Relaxed point defects in BiRb3S3 (P213)

Each is one defect in a periodic cell, named by the atoms that it adds and removes. Nearby atoms may have rearranged, and its site needn't be the most stable one. Unless it was free, the lattice is the bulk crystal's, which may come from another functional.

S in place of one Rb atom (Bi8Rb23S25, charge -1), loosely relaxed in r2SCAN:
56
Lattice="9.8987 9.8987 0 9.8987 0 -9.8987 0 9.8987 -9.8987" pbc="T T T"
Rb 10.495 10.488 -19.222
Bi 17.014 17.594 -17.806
S 16.349 15.164 -17.385
Bi 12.653 12.663 -16.982
S 10.213 12.361 -16.311
Rb 10.524 9.192 -15.513
S 7.315 8.5 -15.435
Rb 19.174 15.489 -15.447
S 12.383 16.258 -14.48
Rb 14.307 9.291 -14.303
Rb 14.266 19.136 -14.199
Rb 15.643 15.604 -14.096
S 15.202 12.351 -13.422
Rb 11.806 13.039 -13.032
Bi 7.746 12.07 -12.882
Bi 17.624 11.903 -12.753
S 8.532 4.368 -12.495
S 11.538 9.694 -12.438
S 8.407 14.447 -12.388
Bi 12.01 7.233 -12.073
Bi 11.914 16.978 -12.077
S 14.47 7.408 -11.391
S 4.37 7.32 -11.277
Rb 4.228 10.549 -10.593
Rb 14.18 10.579 -10.579
Rb 5.468 14.324 -10.548
Rb 15.543 14.269 -10.544
S 17.353 11.257 -10.297
S 7.583 11.802 -10.28
S 7.196 9.875 -9.607
S 12.486 13.348 -9.569
S 12.413 3.453 -9.526
Rb 10.438 10.289 -9.376
Rb 9.233 4.219 -9.281
Rb 9.394 14.258 -9.18
S 9.591 17.37 -8.501
S 9.851 7.221 -8.202
Rb 3.264 6.74 -8.078
Rb 13.119 6.688 -8.034
Bi 7.37 7.569 -7.788
S 6.48 5.151 -7.452
S 3.424 10.242 -7.387
S 13.387 10.201 -7.394
Bi 12.71 12.637 -7.14
Rb 6.713 1.754 -6.886
Rb 6.73 11.634 -6.75
S 10.272 12.408 -6.458
Rb 10.609 9.21 -5.64
Rb 9.343 5.463 -5.476
S 7.43 8.384 -5.346
S 2.421 6.423 -4.58
Rb 5.618 5.645 -4.33
S 5.305 2.433 -3.552
Rb 1.784 3.149 -3.207
S 11.309 9.552 -2.475
Rb 8.097 8.1 -1.849

S in place of one Rb atom (Bi8Rb23S25, charge -3), relaxed in r2SCAN:
56
Lattice="9.8987 9.8987 0 9.8987 0 -9.8987 0 9.8987 -9.8987" pbc="T T T"
Rb 10.547 10.547 -19.278
Bi 17.021 17.706 -17.73
S 16.325 15.297 -17.263
Bi 12.711 12.704 -17.066
S 10.276 12.497 -16.363
Rb 10.57 9.307 -15.528
S 7.37 8.628 -15.372
Rb 19.185 15.536 -15.415
S 12.337 16.375 -14.606
Rb 14.302 9.331 -14.258
Rb 14.256 19.148 -14.164
Rb 15.765 15.757 -13.822
S 15.191 12.406 -13.389
Rb 11.85 13.208 -13.086
Bi 17.592 11.723 -12.729
S 8.675 4.15 -12.633
Bi 7.786 11.978 -12.456
S 11.526 9.797 -12.433
S 8.521 14.421 -12.396
Bi 11.508 17.118 -12.297
Bi 11.896 7.313 -12.055
S 14.328 7.388 -11.262
S 13.729 16.949 -11.23
S 7.222 7.426 -10.866
Rb 4.58 10.159 -10.559
Rb 14.182 10.623 -10.57
Rb 5.539 14.298 -10.456
Rb 15.612 14.333 -10.546
S 17.338 11.277 -10.181
S 7.424 11.662 -9.961
S 12.444 3.452 -9.601
S 12.459 13.338 -9.574
Rb 9.244 4.446 -9.453
Rb 10.399 10.383 -9.417
Rb 9.296 14.247 -9.18
Bi 7.386 7.685 -8.401
S 9.595 17.41 -8.446
S 9.94 7.389 -8.258
Rb 3.196 6.684 -8.02
Rb 13.106 6.748 -8.008
S 6.478 5.364 -7.53
S 13.432 10.238 -7.357
S 3.471 10.256 -7.41
Bi 12.734 12.67 -7.155
Rb 6.799 1.937 -6.765
Rb 6.801 11.506 -6.617
S 10.309 12.487 -6.455
Rb 10.502 9.313 -5.633
Rb 9.211 5.702 -5.547
S 7.457 8.644 -4.859
S 2.418 6.493 -4.555
Rb 5.704 5.762 -4.293
S 5.394 2.417 -3.395
Rb 1.937 3.154 -3.18
S 11.416 9.778 -2.531
Rb 7.902 8.08 -1.706

S in place of one Rb atom (Bi8Rb23S25, charge +2, atomic moments summing to 0.6 μB), loosely relaxed in r2SCAN:
56
Lattice="9.8987 9.8987 0 9.8987 0 -9.8987 0 9.8987 -9.8987" pbc="T T T"
Bi 16.87 18.016 -17.745
S 16.439 15.577 -17.534
Bi 12.675 12.645 -17.078
S 10.35 12.504 -16.192
Rb 10.667 9.308 -15.681
Rb 19.188 15.553 -15.493
S 7.467 8.659 -15.371
Rb 15.586 15.592 -14.254
S 12.329 16.485 -14.34
Rb 14.287 9.336 -14.191
Rb 14.35 19.212 -14.241
S 15.221 12.424 -13.465
Rb 11.639 12.931 -13.026
Bi 7.655 12.017 -12.672
Bi 17.639 12.087 -12.719
S 8.457 4.618 -12.439
S 11.28 9.592 -12.411
S 8.422 14.43 -12.418
Bi 11.967 7.169 -12.14
Bi 12.248 16.569 -11.852
Rb 8.153 8.109 -11.596
S 10.927 18.926 -11.521
S 14.368 7.422 -11.358
S 4.667 7.423 -11.319
Rb 14.1 10.65 -10.624
Rb 4.143 10.612 -10.542
Rb 5.586 14.312 -10.522
Rb 15.532 14.255 -10.476
S 17.313 11.311 -10.331
S 7.403 11.334 -10.231
S 12.492 3.592 -9.519
S 0.866 9.031 -9.466
S 12.439 13.457 -9.538
Rb 10.507 10.495 -9.312
Rb 9.231 14.062 -9.266
Rb 9.269 4.083 -9.229
S 9.525 17.412 -8.789
S 9.607 7.425 -8.413
Rb 12.983 6.816 -8.214
Rb 3.357 6.738 -8.02
Bi 7.178 7.724 -7.742
S 6.479 5.303 -7.431
S 13.43 10.273 -7.393
S 3.648 10.307 -7.333
Bi 12.754 12.723 -7.111
Rb 6.761 1.978 -6.732
Rb 6.835 11.616 -6.723
S 10.329 12.463 -6.381
Rb 10.591 9.262 -5.647
Rb 9.332 5.609 -5.489
S 7.421 8.46 -5.312
S 2.436 6.508 -4.677
Rb 5.604 5.624 -4.282
S 5.208 2.461 -3.426
Rb 1.789 3.416 -3.202
Rb 7.741 8.051 -1.898

S in place of one Rb atom (Bi8Rb23S25, charge +4, atomic moments summing to 0.6 μB), relaxed in r2SCAN:
56
Lattice="9.8987 9.8987 0 9.8987 0 -9.8987 0 9.8987 -9.8987" pbc="T T T"
Bi 16.702 18.07 -17.615
S 16.403 15.624 -17.504
Bi 12.569 12.582 -17.13
S 10.268 12.466 -16.224
Rb 10.621 9.281 -15.649
Rb 19.171 15.546 -15.457
S 7.403 8.615 -15.259
Rb 14.3 9.306 -14.212
Rb 15.497 15.493 -14.2
Rb 14.25 19.169 -14.162
S 12.2 16.403 -14.068
S 15.622 12.2 -13.278
Bi 18.067 12.086 -12.995
Rb 11.49 12.949 -12.984
Bi 7.637 11.981 -12.61
S 8.617 4.544 -12.4
S 11.336 9.617 -12.393
S 8.411 14.389 -12.412
Bi 11.979 7.18 -12.157
Rb 8.193 8.181 -11.607
Bi 12.096 16.683 -11.621
S 14.391 7.389 -11.391
S 4.551 7.397 -11.183
Rb 14.134 10.576 -10.593
Rb 4.151 10.617 -10.52
Rb 15.548 14.247 -10.519
Rb 5.585 14.295 -10.498
S 17.96 10.783 -10.394
S 7.405 11.335 -10.175
S 12.459 3.573 -9.54
S 12.432 13.471 -9.545
Rb 10.502 10.5 -9.299
Rb 9.275 4.155 -9.181
Rb 9.207 14.143 -9.23
S 9.407 17.96 -9.012
S 9.636 7.4 -8.451
Rb 12.953 6.817 -8.312
Rb 3.446 6.713 -7.916
Bi 7.196 7.65 -7.822
S 6.516 5.214 -7.479
S 13.463 10.295 -7.364
S 3.576 10.281 -7.33
Bi 12.717 12.735 -7.1
Rb 6.82 11.497 -6.846
Rb 6.695 1.988 -6.472
S 10.282 12.447 -6.351
Rb 10.583 9.217 -5.657
Rb 9.307 5.59 -5.501
S 7.395 8.416 -5.409
S 2.419 6.517 -4.697
Rb 5.567 5.565 -4.338
S 5.202 2.415 -3.384
Rb 1.978 3.433 -3.217
Rb 7.761 7.756 -2.145
S 10.786 9.399 -1.83
S 9.876 9.873 -0.026

S in place of one Rb atom (Bi8Rb23S25, charge -2, atomic moments summing to 0.7 μB), loosely relaxed in r2SCAN:
56
Lattice="9.8987 9.8987 0 9.8987 0 -9.8987 0 9.8987 -9.8987" pbc="T T T"
Rb 10.569 10.497 -19.272
Bi 17.042 17.633 -17.761
S 16.363 15.211 -17.34
Bi 12.696 12.721 -17.021
S 10.269 12.384 -16.354
Rb 10.571 9.229 -15.512
Rb 19.219 15.509 -15.455
S 7.361 8.507 -15.381
S 12.391 16.372 -14.706
Rb 14.319 9.333 -14.285
Rb 14.278 19.21 -14.196
Rb 15.638 15.636 -14.081
S 15.209 12.405 -13.403
Rb 11.858 13.129 -13.033
Bi 17.637 11.936 -12.748
Bi 7.786 12.096 -12.574
S 8.571 4.398 -12.512
S 11.567 9.759 -12.426
S 8.498 14.551 -12.391
Bi 11.644 17.067 -12.364
Bi 12.018 7.29 -12.046
S 13.974 17.118 -11.457
S 14.47 7.455 -11.329
Rb 4.366 10.509 -10.585
Rb 14.225 10.665 -10.573
Rb 5.545 14.339 -10.494
Rb 15.631 14.448 -10.46
S 17.397 11.307 -10.279
S 7.453 11.671 -10.12
S 5.944 7.873 -9.698
S 12.461 3.457 -9.579
S 12.498 13.397 -9.594
Rb 10.401 10.375 -9.412
Rb 9.294 4.241 -9.311
Rb 9.327 14.238 -9.221
S 9.608 17.391 -8.486
S 9.951 7.279 -8.361
Rb 3.266 6.78 -8.155
Rb 13.172 6.745 -8.097
Bi 7.437 7.453 -7.696
S 3.48 10.307 -7.38
S 13.439 10.283 -7.395
S 6.631 5.015 -7.284
Bi 12.735 12.712 -7.163
Rb 6.748 11.596 -6.808
Rb 6.803 1.764 -6.736
S 10.297 12.456 -6.484
Rb 10.608 9.264 -5.755
Rb 9.414 5.47 -5.491
S 7.454 8.521 -5.19
S 2.458 6.469 -4.548
Rb 5.678 5.677 -4.237
S 5.362 2.472 -3.445
Rb 1.856 3.187 -3.202
S 11.269 9.697 -2.602
Rb 8.042 8.14 -1.828

S in place of one Bi atom (Bi7Rb24S25, charge +1), relaxed in r2SCAN:
56
Lattice="9.8987 9.8987 0 9.8987 0 -9.8987 0 9.8987 -9.8987" pbc="T T T"
Rb 10.459 10.46 -19.238
Bi 17.049 17.673 -17.67
S 16.329 15.262 -17.348
S 12.556 12.544 -17.149
S 10.642 12.449 -16.402
Rb 10.575 9.193 -15.534
Rb 19.192 15.461 -15.456
S 7.402 8.515 -15.244
S 12.349 16.333 -14.441
Rb 14.261 9.336 -14.235
Rb 14.243 19.191 -14.239
Rb 15.559 15.563 -14.137
S 15.258 12.353 -13.368
Rb 11.827 13.091 -13.066
Bi 7.683 12.039 -12.695
Bi 17.672 12.031 -12.654
S 8.516 4.558 -12.397
S 11.356 9.54 -12.376
S 8.442 14.449 -12.444
Bi 12.029 7.104 -12.114
Bi 12.026 17.046 -12.027
Rb 8.115 8.107 -11.693
S 14.441 7.353 -11.358
S 4.552 7.396 -11.285
Rb 14.157 10.547 -10.58
Rb 4.267 10.573 -10.611
Rb 15.462 14.241 -10.506
Rb 5.567 14.257 -10.466
S 7.426 11.349 -10.264
S 17.35 11.353 -10.216
S 12.406 13.349 -9.577
Rb 10.47 10.468 -9.331
Rb 9.221 14.157 -9.255
S 12.452 3.389 -9.166
Rb 9.196 4.26 -9.225
S 9.551 7.418 -8.451
S 9.593 17.346 -8.441
Rb 3.139 6.537 -8.134
Rb 13.082 6.728 -7.979
Bi 7.117 7.679 -7.77
S 6.458 5.237 -7.442
S 13.35 10.23 -7.391
S 3.393 10.627 -7.353
Bi 12.66 12.66 -7.145
Rb 6.533 1.771 -6.758
Rb 6.735 11.827 -6.716
S 10.23 12.41 -6.449
Rb 10.551 9.222 -5.642
Rb 9.336 5.564 -5.546
S 7.358 8.446 -5.361
S 2.46 6.46 -4.662
Rb 5.631 5.633 -4.272
S 5.237 2.461 -3.444
Rb 1.774 3.146 -3.365
S 11.361 9.59 -2.449
Rb 8.085 8.08 -1.823

Rb in place of one S atom (Bi8Rb25S23, charge +1), loosely relaxed in r2SCAN:
56
Lattice="9.8987 9.8987 0 9.8987 0 -9.8987 0 9.8987 -9.8987" pbc="T T T"
Rb 10.531 10.567 -19.208
Bi 17.171 17.898 -17.787
S 16.333 15.561 -17.375
Bi 12.735 12.814 -17.032
Rb 10.919 8.49 -15.774
Rb 19.122 15.377 -15.51
S 7.67 8.892 -15.397
Rb 9.911 11.49 -14.885
S 12.346 16.362 -14.466
Rb 14.313 19.186 -14.299
Rb 14.315 9.292 -14.228
Rb 15.517 15.546 -14.22
S 15.243 12.359 -13.316
S 8.677 13.867 -12.774
Rb 12.113 13.367 -12.74
S 11.34 9.515 -12.564
Bi 17.67 12.107 -12.641
Bi 7.391 11.679 -12.497
S 8.409 4.662 -12.425
Bi 12.074 7.082 -12.057
Bi 12.059 17.104 -12.047
Rb 8.128 8.022 -11.679
S 4.615 7.432 -11.39
S 14.486 7.414 -11.347
Rb 14.142 10.586 -10.561
Rb 15.49 14.311 -10.451
Rb 4.134 10.578 -10.439
Rb 5.409 14.234 -10.334
S 17.356 11.443 -10.187
S 7.273 11.385 -10.006
S 12.273 3.528 -9.611
S 12.412 13.467 -9.482
Rb 10.441 10.545 -9.434
Rb 9.134 14.18 -9.393
Rb 9.212 4.378 -9.277
S 9.639 17.337 -8.664
S 9.502 7.535 -8.457
Rb 3.316 6.704 -8.218
Rb 13.061 6.757 -8.081
Bi 7.1 7.779 -7.669
S 6.479 5.31 -7.402
S 13.251 10.313 -7.39
S 3.339 10.252 -7.28
Bi 12.491 12.727 -7.043
Rb 6.27 1.938 -6.842
Rb 6.509 11.735 -6.721
S 10.044 12.394 -6.549
Rb 10.556 9.286 -5.652
Rb 9.389 5.632 -5.618
S 7.441 8.387 -5.228
S 2.528 6.106 -4.484
Rb 5.754 5.556 -4.158
S 5.085 2.453 -3.339
Rb 1.76 3.112 -3.04
S 11.353 9.606 -2.462
Rb 8.123 8.299 -1.834

Rb in place of one S atom (Bi8Rb25S23, charge +3), loosely relaxed in r2SCAN:
56
Lattice="9.8987 9.8987 0 9.8987 0 -9.8987 0 9.8987 -9.8987" pbc="T T T"
Rb 10.479 10.494 -19.237
Bi 16.864 17.625 -17.698
S 16.09 15.122 -17.27
Bi 13.366 13.615 -16.798
S 12.8 11.165 -16.648
Rb 10.833 8.492 -15.879
Rb 19.094 15.309 -15.557
S 7.532 8.638 -15.389
Rb 9.885 11.48 -14.866
S 12.42 16.195 -14.534
Rb 14.294 9.37 -14.284
Rb 14.246 19.175 -14.246
Rb 15.659 15.692 -14.049
S 15.331 12.418 -13.389
S 8.633 13.763 -12.795
Rb 12.159 13.219 -12.745
S 11.29 9.457 -12.638
Bi 17.731 12.11 -12.649
Bi 7.311 11.599 -12.483
S 8.545 4.642 -12.435
Bi 12.083 7.041 -12.207
Bi 12.044 16.969 -12.067
Rb 8.175 8.006 -11.655
S 14.486 7.45 -11.494
S 4.53 7.428 -11.285
Rb 14.191 10.596 -10.608
Rb 5.537 14.345 -10.519
Rb 15.532 14.279 -10.493
Rb 4.06 10.599 -10.28
S 17.401 11.454 -10.19
S 7.217 11.338 -9.984
Rb 10.443 10.531 -9.483
S 12.433 13.393 -9.529
Rb 9.167 14.077 -9.446
Rb 9.233 4.408 -9.314
S 12.451 3.978 -9.166
S 9.303 17.266 -8.673
S 9.513 7.53 -8.462
Rb 12.954 7.175 -8.313
Rb 3.397 6.399 -8.149
Bi 7.098 7.718 -7.744
S 6.563 5.232 -7.433
S 13.309 10.29 -7.401
Bi 12.568 12.691 -7.088
Rb 6.318 1.875 -6.854
Rb 6.904 11.643 -6.629
S 10.14 12.351 -6.533
Rb 10.58 9.225 -5.657
Rb 9.332 5.723 -5.522
S 7.384 8.417 -5.323
S 2.544 6.142 -4.673
Rb 5.736 5.509 -4.24
Rb 1.729 3.087 -3.301
S 4.992 2.416 -3.235
S 11.325 9.475 -2.437
Rb 8.015 8.302 -1.884

Rb in place of one S atom (Bi8Rb25S23, charge -1), loosely relaxed in r2SCAN:
56
Lattice="9.8987 9.8987 0 9.8987 0 -9.8987 0 9.8987 -9.8987" pbc="T T T"
Bi 17.18 17.919 -17.795
S 16.346 15.571 -17.39
Rb 9.261 12.207 -16.77
Bi 13.051 12.433 -16.525
Rb 19.168 15.583 -15.575
Rb 10.892 9.088 -15.548
S 7.613 8.941 -15.448
S 12.582 16.294 -14.725
Rb 14.284 9.163 -14.225
Rb 15.593 15.31 -14.175
Rb 14.328 19.061 -14.204
S 15.22 12.124 -13.194
Rb 11.82 12.836 -12.86
S 8.514 4.305 -12.751
Bi 17.657 11.814 -12.578
Bi 7.436 12.807 -12.454
S 9.653 15.254 -12.415
S 11.45 9.429 -12.326
Bi 11.993 16.756 -12.29
Bi 12.075 6.99 -12.066
Rb 8.006 8.773 -11.953
S 4.897 7.232 -11.406
S 14.48 7.205 -11.291
Rb 4.401 10.311 -10.629
Rb 14.286 10.417 -10.425
Rb 15.519 14.155 -10.438
S 7.407 11.537 -10.165
S 17.55 11.426 -10.027
Rb 4.971 13.962 -10.029
Rb 9.136 4.747 -9.74
Rb 0.948 10.425 -9.551
S 12.414 13.377 -9.55
Rb 10.416 10.618 -9.426
Rb 9.121 14.348 -9.348
S 11.814 3.551 -8.664
S 9.378 7.687 -8.543
S 9.726 17.489 -8.464
Rb 3.175 6.747 -8.423
Rb 13.075 6.746 -8.033
Bi 6.996 7.527 -7.713
S 3.654 10.003 -7.447
S 13.189 10.241 -7.351
S 6.787 4.965 -7.322
Bi 12.523 12.701 -7.128
Rb 6.791 11.542 -6.822
S 10.093 12.462 -6.52
Rb 5.989 1.86 -6.298
Rb 10.496 9.252 -5.699
Rb 9.583 5.73 -5.643
S 7.362 8.324 -5.325
S 2.447 6.281 -4.597
Rb 5.628 5.568 -4.17
Rb 1.694 2.975 -3.398
S 4.891 2.435 -3.315
S 11.298 9.37 -2.585
Rb 8.146 8.082 -1.806

Rb in place of one S atom (Bi8Rb25S23, charge +2, atomic moments summing to 0.6 μB), loosely relaxed in r2SCAN:
56
Lattice="9.8987 9.8987 0 9.8987 0 -9.8987 0 9.8987 -9.8987" pbc="T T T"
Rb 10.428 10.567 -19.255
Bi 17.057 17.814 -17.766
S 16.255 15.445 -17.34
Bi 13.047 13.048 -16.991
S 12.798 10.547 -16.934
Rb 10.785 8.359 -15.755
Rb 19.086 15.296 -15.554
S 7.591 8.816 -15.388
Rb 10.059 11.448 -14.887
S 12.351 16.39 -14.4
Rb 14.292 9.31 -14.259
Rb 15.553 15.679 -14.15
Rb 14.283 19.213 -14.248
S 15.23 12.414 -13.411
S 8.715 13.773 -12.824
Bi 17.646 12.13 -12.688
Rb 12.137 13.447 -12.694
S 11.32 9.411 -12.574
S 8.431 4.67 -12.461
Bi 7.384 11.621 -12.509
Bi 12.113 7.001 -12.115
Bi 12.024 17.143 -11.983
Rb 8.156 8.011 -11.671
S 14.518 7.421 -11.425
S 4.566 7.47 -11.28
Rb 14.12 10.587 -10.607
Rb 15.481 14.316 -10.483
Rb 5.499 14.285 -10.43
Rb 4.108 10.59 -10.316
S 17.313 11.474 -10.239
S 7.271 11.371 -10.001
Rb 10.45 10.52 -9.455
S 12.429 13.421 -9.47
S 12.333 3.654 -9.444
Rb 9.164 14.148 -9.436
Rb 9.191 4.411 -9.346
S 9.522 17.322 -8.687
S 9.54 7.515 -8.451
Rb 3.322 6.537 -8.138
Rb 13.049 6.938 -8.145
Bi 7.118 7.748 -7.741
S 6.541 5.274 -7.43
S 13.273 10.262 -7.404
Bi 12.538 12.67 -7.042
Rb 6.289 1.896 -6.841
Rb 6.803 11.703 -6.676
S 10.092 12.351 -6.542
Rb 9.386 5.696 -5.564
Rb 10.571 9.259 -5.631
S 7.404 8.425 -5.308
S 2.575 6.062 -4.565
Rb 5.79 5.528 -4.207
S 5.077 2.446 -3.286
Rb 1.761 3.094 -3.123
S 11.356 9.653 -2.437
Rb 8.057 8.339 -1.858

Rb in place of one Bi atom (Bi7Rb25S24, charge -2), relaxed in r2SCAN:
56
Lattice="9.8987 9.8987 0 9.8987 0 -9.8987 0 9.8987 -9.8987" pbc="T T T"
Rb 10.717 10.713 -18.987
Bi 16.96 17.587 -17.61
S 16.262 15.137 -17.343
Rb 13.004 12.985 -16.71
S 9.877 12.35 -15.958
Rb 10.646 9.234 -15.522
Rb 19.213 15.432 -15.437
S 7.393 8.359 -15.184
S 12.356 16.269 -14.57
Rb 14.218 9.233 -14.263
Rb 14.262 19.213 -14.269
Rb 15.549 15.552 -14.149
S 15.134 12.36 -13.434
Rb 11.549 12.967 -13.085
Bi 7.846 12.132 -12.836
Bi 17.587 12.09 -12.748
S 8.364 4.615 -12.408
S 8.469 14.58 -12.391
S 11.364 9.432 -12.287
Bi 12.085 16.953 -12.116
Bi 12.129 6.964 -11.952
Rb 8.146 8.136 -11.658
S 4.61 7.384 -11.438
S 14.576 7.407 -11.331
Rb 4.278 10.637 -10.568
Rb 14.148 10.584 -10.635
Rb 5.536 14.21 -10.566
Rb 15.435 14.26 -10.482
S 7.511 11.359 -10.374
S 17.38 11.346 -10.326
S 12.351 3.847 -9.934
S 12.375 13.367 -9.57
Rb 10.48 10.481 -9.32
Rb 9.238 4.277 -9.16
Rb 9.167 14.148 -9.22
S 9.484 17.376 -8.452
S 9.429 7.512 -8.442
Rb 12.962 6.717 -8.256
Rb 3.111 6.769 -8.094
Bi 6.96 7.847 -7.664
S 6.25 5.402 -7.454
S 3.868 9.855 -7.451
S 13.37 10.246 -7.422
Bi 12.674 12.68 -7.133
Rb 6.781 1.807 -6.788
Rb 6.73 11.549 -6.831
S 10.241 12.38 -6.432
Rb 10.587 9.168 -5.656
Rb 9.235 5.534 -5.592
S 7.416 8.466 -5.217
S 2.44 6.258 -4.499
Rb 5.657 5.659 -4.24
S 5.401 2.441 -3.645
Rb 1.812 3.114 -3.129
S 11.353 9.481 -2.422
Rb 8.144 8.138 -1.762

Rb in place of one Bi atom (Bi7Rb25S24, charge -1, atomic moments summing to 0.6 μB), relaxed in r2SCAN:
56
Lattice="9.8987 9.8987 0 9.8987 0 -9.8987 0 9.8987 -9.8987" pbc="T T T"
Rb 10.66 10.669 -19.047
Bi 16.964 17.588 -17.62
S 16.258 15.137 -17.338
Rb 13.106 13.106 -16.606
S 9.97 12.339 -16.037
Rb 10.626 9.195 -15.528
Rb 19.206 15.42 -15.443
S 7.394 8.38 -15.198
S 12.363 16.26 -14.569
Rb 14.225 9.25 -14.254
Rb 14.254 19.202 -14.281
Rb 15.567 15.567 -14.131
S 15.133 12.365 -13.442
Rb 11.56 12.985 -13.026
Bi 7.807 12.116 -12.801
Bi 17.586 12.08 -12.742
S 8.386 4.6 -12.404
S 8.458 14.553 -12.396
S 11.354 9.43 -12.3
Bi 12.076 16.955 -12.116
Bi 12.115 6.991 -11.991
Rb 8.124 8.117 -11.681
S 4.596 7.387 -11.416
S 14.553 7.403 -11.346
Rb 4.269 10.628 -10.617
Rb 14.151 10.586 -10.629
Rb 5.541 14.221 -10.551
Rb 15.424 14.253 -10.492
S 7.495 11.35 -10.368
S 17.368 11.344 -10.32
S 12.346 3.79 -9.848
S 12.375 13.368 -9.567
Rb 10.479 10.483 -9.321
Rb 9.199 4.262 -9.168
Rb 9.178 14.154 -9.217
S 9.41 7.502 -8.452
S 9.49 17.37 -8.452
Rb 12.991 6.781 -8.243
Rb 3.115 6.757 -8.121
Bi 6.98 7.808 -7.668
S 6.279 5.371 -7.45
S 3.803 9.948 -7.464
S 13.37 10.243 -7.426
Bi 12.68 12.68 -7.131
Rb 6.778 1.773 -6.775
Rb 6.8 11.572 -6.813
S 10.247 12.378 -6.431
Rb 9.255 5.533 -5.584
Rb 10.59 9.177 -5.65
S 7.412 8.452 -5.235
S 2.444 6.286 -4.529
Rb 5.654 5.652 -4.241
S 5.373 2.441 -3.617
Rb 1.788 3.128 -3.135
S 11.352 9.483 -2.431
Rb 8.141 8.133 -1.764

Bi in place of one S atom (Bi9Rb24S23, charge -1), relaxed in r2SCAN:
56
Lattice="9.8987 9.8987 0 9.8987 0 -9.8987 0 9.8987 -9.8987" pbc="T T T"
Rb 10.515 10.452 -19.216
Bi 17.027 17.61 -17.645
S 16.301 15.19 -17.37
Bi 12.733 12.573 -17.018
Bi 10.039 12.344 -15.999
Rb 10.666 8.946 -15.535
Rb 19.195 15.396 -15.443
S 7.408 8.367 -15.209
S 12.375 16.382 -14.491
Rb 14.167 9.303 -14.267
Rb 14.297 19.219 -14.265
Rb 15.531 15.515 -14.183
S 15.183 12.336 -13.378
Rb 11.84 13.215 -12.89
Bi 7.833 12.193 -12.796
Bi 17.621 12.046 -12.717
S 8.424 4.577 -12.419
S 11.363 9.404 -12.309
S 8.424 14.641 -12.345
Bi 12.071 17.064 -12.071
Bi 12.104 7.005 -11.98
Rb 8.128 8.144 -11.725
S 4.609 7.4 -11.377
S 14.538 7.366 -11.321
Rb 14.151 10.545 -10.591
Rb 4.318 10.607 -10.632
Rb 5.545 14.194 -10.514
Rb 15.485 14.264 -10.491
S 7.528 11.349 -10.371
S 17.348 11.338 -10.293
S 12.393 3.436 -9.627
S 12.432 13.392 -9.517
Rb 10.507 10.5 -9.327
Rb 9.234 4.303 -9.223
Rb 9.203 14.118 -9.214
S 9.505 7.509 -8.451
S 9.55 17.287 -8.47
Rb 13.006 6.54 -8.062
Rb 3.163 6.74 -8.148
Bi 7.067 7.864 -7.759
S 6.331 5.45 -7.473
S 3.57 10.068 -7.486
S 13.351 10.251 -7.398
Bi 12.675 12.687 -7.082
Rb 6.558 1.797 -6.835
Rb 6.593 11.715 -6.805
S 10.244 12.402 -6.416
Rb 10.582 9.255 -5.662
Rb 9.261 5.825 -5.451
S 7.352 8.589 -5.321
S 2.463 6.252 -4.509
Rb 5.666 5.685 -4.266
S 5.371 2.481 -3.61
Rb 1.819 3.126 -3.106
S 11.378 9.588 -2.48
Rb 8.084 8.118 -1.772

Bi in place of one Rb atom (Bi9Rb23S24, charge +2), relaxed in r2SCAN:
56
Lattice="9.8987 9.8987 0 9.8987 0 -9.8987 0 9.8987 -9.8987" pbc="T T T"
Rb 10.388 10.401 -19.283
Bi 16.672 17.517 -17.376
Bi 12.58 12.601 -17.078
S 16.085 15.046 -16.907
S 10.128 12.362 -16.411
Rb 10.423 9.205 -15.475
Rb 19.315 15.431 -15.486
S 7.168 8.041 -14.874
S 12.774 16.075 -14.639
Rb 14.243 9.409 -14.224
Rb 14.167 19.319 -14.245
Bi 15.557 15.565 -14.117
S 15.02 12.79 -13.599
Rb 11.586 12.916 -13.093
Bi 17.492 12.317 -13.021
S 8.029 4.913 -12.603
Bi 7.739 12.079 -12.599
S 11.385 9.595 -12.317
S 8.488 14.494 -12.344
Bi 12.305 16.641 -12.16
Bi 12.068 7.164 -12.009
S 4.906 7.166 -11.753
Rb 8.212 8.217 -11.554
S 14.484 7.424 -11.268
S 17.383 11.434 -10.691
Rb 4.276 10.425 -10.576
Rb 14.151 10.633 -10.574
Rb 15.423 14.177 -10.357
Rb 5.527 14.252 -10.362
S 7.429 11.392 -10.171
S 12.344 3.362 -9.634
S 12.362 13.46 -9.476
Rb 9.182 4.289 -9.345
Rb 10.507 10.521 -9.24
Rb 9.185 14.158 -9.138
S 9.585 7.438 -8.371
S 9.119 17.387 -8.328
Rb 12.916 6.678 -8.169
Rb 3.204 6.711 -7.875
Bi 7.155 7.754 -7.688
S 6.441 5.332 -7.377
S 3.351 10.149 -7.406
S 13.449 10.307 -7.397
Bi 12.707 12.717 -7.065
Rb 6.648 11.603 -6.853
Rb 6.692 1.996 -6.616
S 10.302 12.381 -6.303
Rb 10.616 9.2 -5.611
Rb 9.393 5.541 -5.517
S 7.41 8.501 -5.272
S 2.484 6.473 -4.538
Rb 5.686 5.701 -4.169
S 5.314 2.491 -3.401
Rb 1.985 3.259 -3.167
S 11.433 9.077 -2.38
Rb 8.067 8.062 -1.809
